Relaxed crystal structures

Ti8ON3 (C2/m), relaxed in r2SCAN:
{"group": "C2/m", "cell": {"a": 9.537, "b": 5.971, "c": 7.042, "beta": 132.73}, "sites": [["Ti", "4i", 0.2097, 0, 0.6662], ["Ti", "4i", 0.2956, 0, 0.3385], ["Ti", "8j", 0.042, 0.2536, 0.8312], ["O", "2a", 0, 0, 0], ["N", "2b", 0, 0.5, 0], ["N", "4f", 0.25, 0.25, 0.5]]}

Ti8ON3 (C2/m), relaxed in PBEsol:
{"group": "C2/m", "cell": {"a": 9.46, "b": 5.915, "c": 7.064, "beta": 133.1}, "sites": [["Ti", "4i", 0.2085, 0, 0.6623], ["Ti", "4i", 0.2959, 0, 0.3422], ["Ti", "8j", 0.0426, 0.2536, 0.8348], ["O", "2a", 0, 0, 0], ["N", "2b", 0, 0.5, 0], ["N", "4f", 0.25, 0.25, 0.5]]}

Ti8ON3 (R-3m), no spin, relaxed in r2SCAN:
{"group": "R-3m", "cell": {"a": 6.007, "c": 14.298}, "sites": [["O", "3a", 0, 0, 0], ["N", "9e", 0.5, 0, 0], ["Ti", "6c", 0, 0, 0.2536], ["Ti", "18h", 0.1689, 0.8311, 0.0799]]}

CuTi32O4N12 (R-3m), no spin, relaxed in r2SCAN:
{"group": "R-3m", "cell": {"a": 12.07, "c": 14.572}, "sites": [["Cu", "3a", 0, 0, 0], ["O", "3b", 0, 0, 0.5], ["O", "9d", 0.5, 0, 0.5], ["N", "18g", 0.2499, 0, 0.5], ["N", "18h", 0.2496, 0.7504, 0.4966], ["Ti", "18h", 0.9142, 0.0858, 0.097], ["Ti", "18h", 0.1666, 0.8334, 0.0886], ["Ti", "18h", 0.4172, 0.5828, 0.0879], ["Ti", "6c", 0, 0, 0.2512], ["Ti", "36i", 0.4172, 0.0796, 0.0844]]}
